Relaxed structures from a DFT study of H at the Σ13 (431)[-111] symmetric tilt grain boundary in fcc Cu

They can include metastable forms and reference structures, such as a clean host or a free molecule. Learned potentials proposed many of the starting structures, and made any amorphous part.

A periodic cell (204 Cu and 1 H atoms), relaxed in r2SCAN with the first 30 atoms held:
205
Lattice="8.2576 5.2632 0 -2.0644 10.5264 0 0 0 24.3957" pbc="T T T"
Cu -0.011 1.46 0
Cu 4.099 2.841 0
Cu 1.796 4.2 0
Cu 4.048 5.269 0
Cu 2.053 6.723 0
Cu -0.03 8.105 0
Cu 6.164 8.105 0
Cu 3.86 9.463 0
Cu -0.081 10.531 0
Cu 6.112 10.532 0
Cu 4.118 11.986 0
Cu 5.925 14.727 0
Cu 0.014 5.767 1.167
Cu 6.208 5.767 1.167
Cu 2.079 11.029 1.167
Cu 2.089 2.034 1.319
Cu 4.154 7.297 1.319
Cu 6.218 12.56 1.319
Cu -0.046 3.351 1.593
Cu 2.018 8.614 1.593
Cu 4.084 13.877 1.593
Cu -0.046 3.351 22.803
Cu 2.018 8.614 22.803
Cu 4.084 13.877 22.803
Cu 2.089 2.034 23.076
Cu 4.154 7.297 23.076
Cu 6.218 12.56 23.076
Cu 0.014 5.767 23.229
Cu 6.208 5.767 23.229
Cu 2.079 11.029 23.229
Cu 4.132 4.706 2.212
Cu 0.003 9.969 2.213
Cu 6.197 9.971 2.213
Cu 0.051 0.903 2.39
Cu 2.116 6.167 2.39
Cu 4.18 11.432 2.392
Cu 6.206 7.605 2.749
Cu 0.013 7.603 2.751
Cu 2.078 12.867 2.751
Cu 2.032 3.761 3.067
Cu 4.098 9.026 3.068
Cu 6.161 14.287 3.069
Cu 0.02 5.154 3.513
Cu 6.212 5.154 3.513
Cu 2.084 10.418 3.514
Cu 2.086 1.341 3.8
Cu 4.15 6.606 3.8
Cu 6.215 11.868 3.802
Cu 0.003 2.735 4.131
Cu 2.068 7.999 4.133
Cu 4.132 13.262 4.136
Cu 4.12 4.141 4.562
Cu -0.009 9.402 4.563
Cu 6.185 9.405 4.564
Cu 0.015 0.31 4.858
Cu 2.081 5.575 4.857
Cu 4.145 10.839 4.863
Cu 0.015 6.991 5.21
Cu 6.207 6.992 5.207
Cu 2.08 12.255 5.21
Cu 2.06 3.142 5.562
Cu 4.124 8.406 5.565
Cu 6.188 13.666 5.566
Cu 0.003 4.548 5.929
Cu 6.197 4.549 5.932
Cu 2.067 9.812 5.934
Cu 4.137 5.988 6.256
Cu 0.007 11.248 6.255
Cu 6.201 11.251 6.261
Cu 0.012 2.131 6.615
Cu 2.077 7.393 6.618
Cu 4.143 12.658 6.627
Cu 4.127 3.546 6.979
Cu -0.005 8.806 6.982
Cu 6.188 8.808 6.98
Cu 2.062 4.962 7.323
Cu 4.124 10.225 7.332
Cu 6.188 15.486 7.325
Cu 0.019 6.389 7.63
Cu 6.212 6.394 7.63
Cu 2.082 11.656 7.631
Cu 2.07 2.54 8.041
Cu 4.132 7.801 8.048
Cu 6.199 13.066 8.056
Cu -0.011 3.933 8.385
Cu 2.054 9.193 8.388
Cu 4.124 14.462 8.393
Cu 4.124 5.382 8.677
Cu -0.009 10.642 8.678
Cu 6.187 10.644 8.683
Cu 0.032 1.513 9.105
Cu 2.104 6.774 9.11
Cu 4.172 12.035 9.121
Cu 4.132 2.933 9.426
Cu -0.003 8.186 9.431
Cu 6.178 8.196 9.433
Cu 2.026 4.378 9.793
Cu 4.086 9.627 9.803
Cu 6.157 14.9 9.807
Cu 0.012 5.827 9.993
Cu 6.207 5.832 9.994
Cu 2.081 11.084 9.989
Cu 2.089 1.909 10.514
Cu 4.177 7.177 10.583
Cu 6.25 12.446 10.591
Cu -0.044 3.249 10.853
Cu 2.045 8.484 10.87
Cu 4.113 13.762 10.87
Cu 4.127 4.766 11.027
Cu 0.006 10.006 11.027
Cu 6.18 10.032 11.032
Cu 0.236 1.047 12.122
H 2.495 2.134 12.198
Cu 2.068 3.799 12.197
Cu 0.084 5.246 12.209
Cu 6.264 5.246 12.211
Cu 2.335 6.303 12.155
Cu 0.028 7.674 12.182
Cu 6.221 7.674 12.18
Cu 4.151 9.045 12.195
Cu 2.182 10.485 12.208
Cu 4.402 11.587 12.159
Cu 2.133 12.932 12.181
Cu 6.21 14.327 12.197
Cu 4.111 4.755 13.37
Cu -0.011 9.994 13.367
Cu 6.166 10.019 13.365
Cu -0.059 3.218 13.525
Cu 2.032 8.462 13.513
Cu 4.101 13.741 13.516
Cu 4.162 7.164 13.791
Cu 6.236 12.432 13.785
Cu 2.061 1.893 13.865
Cu -0.012 5.815 14.418
Cu 6.181 5.821 14.42
Cu 2.054 11.075 14.42
Cu 2.003 4.364 14.6
Cu 4.064 9.615 14.587
Cu 6.136 14.887 14.587
Cu 4.114 2.922 14.965
Cu -0.019 8.175 14.96
Cu 6.162 8.185 14.959
Cu 0.013 1.501 15.294
Cu 2.088 6.763 15.282
Cu 4.155 12.023 15.271
Cu 4.101 5.371 15.718
Cu -0.031 10.63 15.716
Cu 6.165 10.633 15.713
Cu -0.03 3.919 16.008
Cu 2.035 9.181 16.006
Cu 4.105 14.448 16.003
Cu 2.054 2.529 16.349
Cu 4.116 7.79 16.34
Cu 6.184 13.055 16.333
Cu 0.004 6.38 16.769
Cu 6.196 6.384 16.771
Cu 2.066 11.647 16.768
Cu 2.044 4.951 17.072
Cu 4.107 10.213 17.062
Cu 6.17 15.475 17.07
Cu 4.112 3.537 17.417
Cu -0.02 8.798 17.414
Cu 6.173 8.799 17.416
Cu 0 2.123 17.781
Cu 2.066 7.385 17.775
Cu 4.132 12.649 17.767
Cu 4.125 5.98 18.139
Cu -0.006 11.24 18.139
Cu 6.189 11.242 18.134
Cu -0.009 4.539 18.466
Cu 6.184 4.539 18.465
Cu 2.055 9.803 18.463
Cu 2.05 3.133 18.832
Cu 4.113 8.398 18.829
Cu 6.177 13.658 18.829
Cu 0.006 6.983 19.184
Cu 6.198 6.984 19.188
Cu 2.072 12.247 19.185
Cu 0.007 0.304 19.537
Cu 2.073 5.569 19.537
Cu 4.137 10.832 19.532
Cu 4.112 4.135 19.835
Cu -0.017 9.396 19.834
Cu 6.176 9.399 19.833
Cu -0.003 2.728 20.265
Cu 2.062 7.992 20.262
Cu 4.126 13.255 20.261
Cu 2.081 1.335 20.595
Cu 4.144 6.599 20.596
Cu 6.209 11.861 20.594
Cu 0.014 5.149 20.883
Cu 6.207 5.148 20.884
Cu 2.079 10.412 20.882
Cu 2.028 3.757 21.327
Cu 4.093 9.021 21.326
Cu 6.157 14.282 21.325
Cu 0.01 7.598 21.643
Cu 6.203 7.6 21.644
Cu 2.075 12.863 21.643
Cu 0.049 0.898 22.007
Cu 2.113 6.163 22.006
Cu 4.178 11.426 22.005
Cu 4.128 4.7 22.185
Cu -0.001 9.962 22.184
Cu 6.193 9.964 22.185

A periodic cell (203 Cu and 1 H atoms), relaxed in r2SCAN with the first 30 atoms held:
204
Lattice="8.2576 5.2632 0 -2.0644 10.5264 0 0 0 24.3957" pbc="T T T"
Cu -0.011 1.46 0
Cu 4.099 2.841 0
Cu 1.796 4.2 0
Cu 4.048 5.269 0
Cu 2.053 6.723 0
Cu -0.03 8.105 0
Cu 6.164 8.105 0
Cu 3.86 9.463 0
Cu -0.081 10.531 0
Cu 6.112 10.532 0
Cu 4.118 11.986 0
Cu 5.925 14.727 0
Cu 0.014 5.767 1.167
Cu 6.208 5.767 1.167
Cu 2.079 11.029 1.167
Cu 2.089 2.034 1.319
Cu 4.154 7.297 1.319
Cu 6.218 12.56 1.319
Cu -0.046 3.351 1.593
Cu 2.018 8.614 1.593
Cu 4.084 13.877 1.593
Cu -0.046 3.351 22.803
Cu 2.018 8.614 22.803
Cu 4.084 13.877 22.803
Cu 2.089 2.034 23.076
Cu 4.154 7.297 23.076
Cu 6.218 12.56 23.076
Cu 0.014 5.767 23.229
Cu 6.208 5.767 23.229
Cu 2.079 11.029 23.229
Cu 4.132 4.712 2.225
Cu 0 9.971 2.217
Cu 6.191 9.963 2.217
Cu 0.048 0.907 2.399
Cu 2.114 6.168 2.401
Cu 4.176 11.435 2.4
Cu 0.009 7.603 2.755
Cu 6.201 7.596 2.773
Cu 2.074 12.871 2.761
Cu 2.029 3.759 3.086
Cu 4.09 9.025 3.08
Cu 6.154 14.287 3.076
Cu 0.012 5.148 3.521
Cu 6.207 5.158 3.533
Cu 2.077 10.422 3.52
Cu 2.08 1.344 3.814
Cu 4.144 6.608 3.826
Cu 6.206 11.866 3.806
Cu 2.058 8 4.143
Cu -0.007 2.729 4.157
Cu 4.122 13.27 4.154
Cu 4.114 4.149 4.59
Cu -0.02 9.403 4.57
Cu 6.173 9.397 4.578
Cu 0.005 0.309 4.874
Cu 2.071 5.573 4.88
Cu 4.132 10.848 4.875
Cu 0 6.986 5.215
Cu 2.069 12.265 5.228
Cu 6.196 6.983 5.264
Cu 2.048 3.141 5.594
Cu 4.108 8.412 5.58
Cu 6.172 13.665 5.575
Cu 2.051 9.819 5.941
Cu -0.012 4.539 5.951
Cu 6.183 4.56 5.98
Cu 4.131 5.995 6.304
Cu 6.181 11.244 6.267
Cu -0.009 11.251 6.271
Cu 2.059 7.396 6.63
Cu -0.008 2.116 6.662
Cu 4.125 12.678 6.661
Cu 4.113 3.56 7.026
Cu -0.025 8.804 6.988
Cu 6.165 8.794 7.013
Cu 4.101 10.24 7.343
Cu 6.171 15.481 7.343
Cu 2.052 4.964 7.356
Cu -0.003 6.388 7.633
Cu 2.062 11.671 7.645
Cu 6.206 6.376 7.764
Cu 2.044 2.534 8.087
Cu 4.109 7.814 8.066
Cu 6.175 13.055 8.062
Cu -0.045 3.917 8.41
Cu 2.027 9.2 8.392
Cu 6.161 3.972 8.48
Cu 4.14 5.41 8.745
Cu -0.033 10.646 8.687
Cu 6.152 10.642 8.693
Cu 2.076 6.781 9.124
Cu 0.009 1.488 9.183
Cu 4.142 12.06 9.163
Cu -0.029 8.195 9.444
Cu 4.091 2.939 9.48
Cu 6.151 8.158 9.489
Cu 1.993 4.377 9.805
Cu 4.051 9.643 9.806
Cu 6.14 14.866 9.795
Cu -0.028 5.834 9.984
Cu 2.03 11.095 9.99
Cu 6.264 5.805 10.398
Cu 2.069 1.922 10.648
Cu 4.119 7.197 10.591
Cu 6.21 12.456 10.626
Cu -0.05 3.273 10.881
Cu 1.996 8.526 10.874
Cu 4.068 13.827 10.931
Cu -0.07 10.044 11.037
Cu 6.142 10.031 11.035
Cu 4.077 4.781 11.051
Cu 0.143 1.052 12.175
Cu 2.032 3.846 12.197
Cu 0.027 5.301 12.204
H 6.674 6.081 12.195
Cu 2.297 6.354 12.176
Cu -0.011 7.721 12.189
Cu 6.147 7.69 12.194
Cu 4.091 9.087 12.198
Cu 2.088 10.547 12.206
Cu 4.342 11.615 12.163
Cu 2.059 12.978 12.185
Cu 6.129 14.365 12.199
Cu 4.071 4.767 13.346
Cu -0.076 10.032 13.365
Cu 6.134 10.021 13.364
Cu -0.052 3.261 13.51
Cu 1.992 8.512 13.518
Cu 4.064 13.809 13.457
Cu 2.068 1.911 13.733
Cu 4.112 7.184 13.792
Cu 6.202 12.443 13.755
Cu 6.262 5.796 13.983
Cu -0.039 5.824 14.421
Cu 2.02 11.082 14.419
Cu 1.985 4.367 14.59
Cu 4.043 9.631 14.59
Cu 6.133 14.85 14.602
Cu 4.086 2.927 14.914
Cu 6.145 8.145 14.903
Cu -0.035 8.184 14.953
Cu 0.006 1.476 15.207
Cu 4.137 12.049 15.233
Cu 2.071 6.771 15.27
Cu 4.134 5.402 15.648
Cu -0.042 10.635 15.712
Cu 6.143 10.631 15.704
Cu 6.153 3.963 15.911
Cu -0.052 3.905 15.986
Cu 2.019 9.188 16.006
Cu 2.039 2.524 16.304
Cu 4.104 7.805 16.326
Cu 6.169 13.044 16.333
Cu 6.202 6.366 16.626
Cu -0.009 6.378 16.765
Cu 2.056 11.662 16.754
Cu 2.046 4.954 17.038
Cu 4.093 10.23 17.053
Cu 6.164 15.471 17.052
Cu 4.108 3.553 17.368
Cu -0.032 8.795 17.41
Cu 6.158 8.784 17.383
Cu -0.012 2.107 17.731
Cu 4.121 12.672 17.733
Cu 2.056 7.388 17.766
Cu 4.129 5.988 18.09
Cu -0.013 11.244 18.125
Cu 6.177 11.237 18.128
Cu -0.016 4.529 18.444
Cu 6.179 4.553 18.415
Cu 2.045 9.811 18.456
Cu 2.044 3.133 18.801
Cu 4.104 8.405 18.817
Cu 6.168 13.657 18.822
Cu 6.195 6.976 19.128
Cu -0.002 6.979 19.18
Cu 2.066 12.259 19.167
Cu 0.004 0.303 19.521
Cu 2.07 5.567 19.514
Cu 4.129 10.844 19.52
Cu 4.112 4.144 19.806
Cu -0.023 9.397 19.828
Cu 6.171 9.392 19.818
Cu -0.008 2.723 20.239
Cu 4.121 13.264 20.242
Cu 2.056 7.994 20.255
Cu 2.078 1.337 20.583
Cu 4.143 6.602 20.569
Cu 6.205 11.86 20.589
Cu 0.011 5.143 20.875
Cu 6.206 5.153 20.863
Cu 2.075 10.417 20.877
Cu 2.028 3.754 21.308
Cu 4.088 9.023 21.316
Cu 6.152 14.283 21.319
Cu 0.008 7.598 21.639
Cu 6.2 7.593 21.62
Cu 2.073 12.867 21.633
Cu 0.047 0.902 21.998
Cu 2.114 6.163 21.996
Cu 4.176 11.432 21.997
Cu 4.13 4.707 22.172
Cu -0.003 9.965 22.18
Cu 6.189 9.959 22.179

A periodic cell (203 Cu and 1 H atoms), relaxed in r2SCAN with the first 30 atoms held:
204
Lattice="8.2576 5.2632 0 -2.0644 10.5264 0 0 0 24.3957" pbc="T T T"
Cu -0.011 1.46 0
Cu 4.099 2.841 0
Cu 1.796 4.2 0
Cu 4.048 5.269 0
Cu 2.053 6.723 0
Cu -0.03 8.105 0
Cu 6.164 8.105 0
Cu 3.86 9.463 0
Cu -0.081 10.531 0
Cu 6.112 10.532 0
Cu 4.118 11.986 0
Cu 5.925 14.727 0
Cu 0.014 5.767 1.167
Cu 6.208 5.767 1.167
Cu 2.079 11.029 1.167
Cu 2.089 2.034 1.319
Cu 4.154 7.297 1.319
Cu 6.218 12.56 1.319
Cu -0.046 3.351 1.593
Cu 2.018 8.614 1.593
Cu 4.084 13.877 1.593
Cu -0.046 3.351 22.803
Cu 2.018 8.614 22.803
Cu 4.084 13.877 22.803
Cu 2.089 2.034 23.076
Cu 4.154 7.297 23.076
Cu 6.218 12.56 23.076
Cu 0.014 5.767 23.229
Cu 6.208 5.767 23.229
Cu 2.079 11.029 23.229
Cu 4.133 4.716 2.225
Cu 0 9.973 2.218
Cu 6.192 9.967 2.219
Cu 0.048 0.909 2.399
Cu 2.114 6.172 2.403
Cu 4.176 11.437 2.401
Cu 0.008 7.604 2.756
Cu 6.201 7.6 2.771
Cu 2.074 12.874 2.76
Cu 2.03 3.762 3.083
Cu 4.09 9.028 3.079
Cu 6.154 14.289 3.075
Cu 0.013 5.152 3.522
Cu 6.207 5.162 3.532
Cu 2.077 10.425 3.521
Cu 2.079 1.348 3.812
Cu 4.144 6.612 3.828
Cu 6.206 11.87 3.809
Cu 2.057 8.005 4.145
Cu -0.008 2.734 4.156
Cu 4.123 13.273 4.153
Cu 4.114 4.154 4.588
Cu -0.02 9.406 4.571
Cu 6.173 9.401 4.58
Cu 0.006 0.314 4.871
Cu 2.072 5.579 4.881
Cu 4.132 10.851 4.876
Cu 0.001 6.991 5.218
Cu 2.069 12.271 5.228
Cu 6.196 6.989 5.261
Cu 2.046 3.148 5.591
Cu 4.108 8.419 5.584
Cu 6.172 13.67 5.576
Cu 2.051 9.824 5.944
Cu -0.013 4.545 5.954
Cu 6.183 4.565 5.977
Cu 4.131 6.001 6.304
Cu -0.007 11.258 6.267
Cu 6.181 11.25 6.269
Cu 2.06 7.402 6.634
Cu -0.009 2.122 6.661
Cu 4.126 12.681 6.658
Cu 4.111 3.566 7.021
Cu -0.026 8.81 6.99
Cu 6.162 8.799 7.016
Cu 6.173 15.49 7.337
Cu 2.05 4.971 7.357
Cu 4.1 10.252 7.351
Cu -0.003 6.395 7.637
Cu 2.065 11.678 7.648
Cu 6.204 6.384 7.755
Cu 2.044 2.542 8.078
Cu 4.108 7.82 8.071
Cu 6.174 13.059 8.066
Cu -0.049 3.923 8.41
Cu 2.026 9.209 8.395
Cu 6.164 3.974 8.467
Cu 4.139 5.414 8.742
Cu 6.152 10.647 8.694
Cu -0.028 10.657 8.682
Cu 2.081 6.786 9.133
Cu 0.005 1.497 9.185
Cu 4.147 12.079 9.189
Cu -0.027 8.202 9.447
Cu 4.097 2.953 9.477
Cu 6.148 8.162 9.499
Cu 1.982 4.378 9.803
Cu 4.05 9.65 9.807
Cu 6.152 14.882 9.777
Cu -0.026 5.838 9.987
Cu 2.032 11.108 9.998
Cu 6.263 5.828 10.373
Cu 2.068 1.94 10.616
Cu 4.139 7.199 10.611
Cu 6.219 12.475 10.637
Cu -0.073 3.271 10.891
Cu 2.003 8.53 10.869
Cu 4.058 13.866 10.929
Cu 4.052 4.803 11.05
Cu -0.064 10.061 11.035
Cu 6.134 10.053 11.034
Cu 4.333 11.606 12.139
Cu 0.173 1.108 12.164
Cu 2.014 3.847 12.197
H 6.534 4.427 12.233
Cu 0.011 5.317 12.209
Cu 2.277 6.36 12.151
Cu -0.026 7.748 12.183
Cu 6.156 7.67 12.188
Cu 4.093 9.089 12.198
Cu 2.089 10.536 12.21
Cu 2.025 12.962 12.178
Cu 6.126 14.438 12.203
Cu 4.04 4.774 13.346
Cu -0.07 10.039 13.37
Cu 6.122 10.03 13.365
Cu -0.077 3.247 13.495
Cu 1.997 8.501 13.516
Cu 4.05 13.824 13.465
Cu 6.21 12.447 13.736
Cu 2.066 1.92 13.755
Cu 4.128 7.172 13.759
Cu 6.268 5.8 13.98
Cu -0.045 5.811 14.429
Cu 2.018 11.085 14.42
Cu 1.97 4.354 14.594
Cu 4.037 9.621 14.591
Cu 6.145 14.85 14.627
Cu 4.089 2.93 14.918
Cu 6.138 8.13 14.885
Cu -0.034 8.175 14.947
Cu 0 1.47 15.197
Cu 4.14 12.053 15.21
Cu 2.074 6.763 15.26
Cu 4.133 5.395 15.646
Cu -0.041 10.635 15.718
Cu 6.137 10.62 15.704
Cu 6.154 3.953 15.926
Cu -0.061 3.894 15.985
Cu 2.015 9.184 16.003
Cu 2.037 2.52 16.311
Cu 4.101 7.798 16.319
Cu 6.167 13.034 16.327
Cu 6.2 6.361 16.629
Cu -0.01 6.374 16.765
Cu 2.057 11.66 16.756
Cu 2.042 4.951 17.036
Cu 4.088 10.23 17.047
Cu 6.164 15.469 17.059
Cu 4.103 3.549 17.374
Cu -0.034 8.791 17.408
Cu 6.153 8.777 17.379
Cu -0.014 2.102 17.73
Cu 4.12 12.664 17.737
Cu 2.055 7.384 17.762
Cu 4.128 5.985 18.087
Cu -0.013 11.241 18.13
Cu 6.174 11.232 18.127
Cu -0.019 4.525 18.442
Cu 6.178 4.549 18.418
Cu 2.043 9.807 18.455
Cu 2.041 3.131 18.803
Cu 4.102 8.403 18.811
Cu 6.167 13.653 18.82
Cu 6.193 6.973 19.13
Cu -0.003 6.975 19.179
Cu 2.065 12.256 19.169
Cu 0.002 0.3 19.524
Cu 2.069 5.565 19.512
Cu 4.127 10.838 19.52
Cu 4.111 4.143 19.807
Cu -0.025 9.394 19.828
Cu 6.169 9.388 19.816
Cu -0.01 2.72 20.239
Cu 4.121 13.261 20.244
Cu 2.055 7.991 20.253
Cu 2.077 1.335 20.584
Cu 4.142 6.601 20.567
Cu 6.204 11.857 20.588
Cu 0.011 5.14 20.874
Cu 6.204 5.152 20.864
Cu 2.074 10.415 20.877
Cu 2.027 3.753 21.308
Cu 4.087 9.02 21.315
Cu 6.151 14.281 21.318
Cu 0.007 7.596 21.638
Cu 6.199 7.592 21.62
Cu 2.073 12.866 21.633
Cu 0.047 0.901 22
Cu 2.113 6.163 21.995
Cu 4.176 11.43 21.998
Cu 4.129 4.707 22.172
Cu -0.004 9.963 22.181
Cu 6.189 9.958 22.178

A periodic cell (204 Cu and 1 H atoms), relaxed in r2SCAN with the first 30 atoms held:
205
Lattice="8.2576 5.2632 0 -2.0644 10.5264 0 0 0 24.3957" pbc="T T T"
Cu -0.011 1.46 0
Cu 4.099 2.841 0
Cu 1.796 4.2 0
Cu 4.048 5.269 0
Cu 2.053 6.723 0
Cu -0.03 8.105 0
Cu 6.164 8.105 0
Cu 3.86 9.463 0
Cu -0.081 10.531 0
Cu 6.112 10.532 0
Cu 4.118 11.986 0
Cu 5.925 14.727 0
Cu 0.014 5.767 1.167
Cu 6.208 5.767 1.167
Cu 2.079 11.029 1.167
Cu 2.089 2.034 1.319
Cu 4.154 7.297 1.319
Cu 6.218 12.56 1.319
Cu -0.046 3.351 1.593
Cu 2.018 8.614 1.593
Cu 4.084 13.877 1.593
Cu -0.046 3.351 22.803
Cu 2.018 8.614 22.803
Cu 4.084 13.877 22.803
Cu 2.089 2.034 23.076
Cu 4.154 7.297 23.076
Cu 6.218 12.56 23.076
Cu 0.014 5.767 23.229
Cu 6.208 5.767 23.229
Cu 2.079 11.029 23.229
Cu 4.135 4.71 2.213
Cu 0.006 9.974 2.214
Cu 6.199 9.973 2.214
Cu 0.053 0.907 2.39
Cu 2.118 6.172 2.391
Cu 4.182 11.432 2.39
Cu 6.209 7.607 2.75
Cu 2.079 12.87 2.748
Cu 0.015 7.607 2.75
Cu 2.035 3.767 3.066
Cu 4.099 9.027 3.066
Cu 6.165 14.291 3.066
Cu 0.024 5.16 3.514
Cu 6.216 5.158 3.512
Cu 2.087 10.421 3.514
Cu 2.09 1.348 3.8
Cu 4.154 6.61 3.8
Cu 6.218 11.873 3.802
Cu 0.007 2.741 4.132
Cu 2.071 8.004 4.135
Cu 4.136 13.266 4.13
Cu 4.126 4.146 4.562
Cu -0.003 9.41 4.564
Cu 6.189 9.409 4.563
Cu 0.022 0.318 4.856
Cu 2.086 5.581 4.86
Cu 4.15 10.841 4.857
Cu 0.02 6.999 5.21
Cu 6.214 6.997 5.209
Cu 2.084 12.259 5.208
Cu 2.065 3.15 5.562
Cu 4.13 8.409 5.563
Cu 6.195 13.676 5.561
Cu 0.01 4.557 5.932
Cu 6.204 4.556 5.927
Cu 2.075 9.819 5.933
Cu 4.143 5.994 6.258
Cu 0.017 11.26 6.255
Cu 6.207 11.256 6.258
Cu 0.021 2.141 6.618
Cu 2.086 7.403 6.624
Cu 4.148 12.662 6.614
Cu 4.131 3.55 6.977
Cu 0.006 8.818 6.982
Cu 6.195 8.814 6.981
Cu 2.068 4.97 7.328
Cu 4.132 10.23 7.324
Cu 6.204 15.501 7.319
Cu 0.029 6.403 7.631
Cu 6.22 6.399 7.628
Cu 2.092 11.663 7.635
Cu 2.076 2.547 8.045
Cu 6.208 13.075 8.04
Cu 4.143 7.811 8.052
Cu -0.004 3.943 8.387
Cu 2.066 9.209 8.394
Cu 4.129 14.471 8.37
Cu 4.132 5.389 8.678
Cu 0.015 10.66 8.681
Cu 6.198 10.652 8.677
Cu 0.048 1.524 9.109
Cu 2.117 6.783 9.118
Cu 4.177 12.051 9.101
Cu 4.123 2.942 9.43
Cu 0.01 8.207 9.434
Cu 6.198 8.191 9.43
Cu 2.029 4.375 9.796
Cu 4.106 9.639 9.802
Cu 6.17 14.913 9.777
Cu 0.028 5.838 9.995
Cu 6.218 5.83 9.995
Cu 2.099 11.108 10.019
Cu 6.274 12.463 10.548
Cu 2.109 1.927 10.576
Cu 4.189 7.189 10.585
Cu 4.099 13.832 10.819
Cu -0.018 3.252 10.863
Cu 2.052 8.513 10.863
Cu 4.112 4.778 11.032
Cu -0.018 10.038 11.03
Cu 6.207 10.021 11.021
Cu 4.259 11.506 11.76
Cu 0.252 1.072 12.127
Cu 2.331 6.329 12.134
Cu 2.057 12.945 12.14
Cu 2.057 3.811 12.192
Cu 0.065 5.27 12.216
Cu 6.243 5.282 12.222
Cu 0.048 7.698 12.172
Cu 6.217 7.7 12.167
Cu 4.119 9.058 12.206
Cu 2.086 10.507 12.238
Cu 6.21 14.368 12.192
H 5.214 12.865 12.35
Cu 4.094 4.729 13.367
Cu -0.048 10.01 13.376
Cu 6.152 9.992 13.36
Cu -0.041 3.214 13.507
Cu 2.028 8.468 13.527
Cu 4.064 13.714 13.505
Cu 2.095 1.899 13.771
Cu 4.162 7.15 13.775
Cu 6.214 12.41 13.791
Cu -0.034 5.803 14.428
Cu 6.168 5.795 14.435
Cu 2.037 11.068 14.443
Cu 1.989 4.344 14.591
Cu 4.058 9.602 14.603
Cu 6.118 14.871 14.607
Cu -0.035 8.169 14.949
Cu 6.165 8.164 14.949
Cu 4.099 2.905 14.954
Cu 0.018 1.492 15.266
Cu 2.078 6.747 15.274
Cu 4.132 12.012 15.313
Cu 4.087 5.357 15.716
Cu -0.04 10.624 15.721
Cu 6.148 10.62 15.708
Cu -0.039 3.906 16.006
Cu 2.023 9.166 16.01
Cu 4.089 14.426 16.006
Cu 2.049 2.515 16.333
Cu 4.112 7.774 16.335
Cu 6.174 13.038 16.336
Cu -0.004 6.374 16.771
Cu 6.19 6.374 16.771
Cu 2.056 11.637 16.783
Cu 2.033 4.938 17.065
Cu 4.096 10.197 17.074
Cu 6.162 15.468 17.068
Cu 4.1 3.525 17.417
Cu -0.03 8.788 17.414
Cu 6.166 8.789 17.411
Cu -0.003 2.113 17.769
Cu 2.061 7.375 17.771
Cu 4.123 12.641 17.787
Cu 4.117 5.968 18.136
Cu -0.013 11.233 18.14
Cu 6.181 11.231 18.134
Cu -0.017 4.531 18.464
Cu 6.177 4.531 18.464
Cu 2.046 9.791 18.468
Cu 2.042 3.124 18.829
Cu 4.108 8.385 18.83
Cu 6.173 13.651 18.828
Cu 0.001 6.976 19.186
Cu 6.195 6.977 19.184
Cu 2.064 12.24 19.192
Cu 0.002 0.299 19.535
Cu 2.067 5.561 19.533
Cu 4.131 10.822 19.538
Cu 4.107 4.128 19.835
Cu -0.023 9.391 19.834
Cu 6.171 9.391 19.833
Cu -0.007 2.722 20.261
Cu 2.057 7.984 20.262
Cu 4.123 13.25 20.267
Cu 2.076 1.329 20.597
Cu 4.141 6.592 20.595
Cu 6.206 11.855 20.595
Cu 0.01 5.142 20.884
Cu 6.203 5.143 20.883
Cu 2.074 10.405 20.886
Cu 2.025 3.753 21.324
Cu 4.089 9.015 21.325
Cu 6.154 14.279 21.323
Cu 0.008 7.595 21.643
Cu 6.201 7.595 21.642
Cu 2.072 12.859 21.645
Cu 0.048 0.897 22.007
Cu 2.113 6.158 22.007
Cu 4.177 11.421 22.008
Cu 4.125 4.695 22.187
Cu -0.004 9.958 22.186
Cu 6.19 9.958 22.186
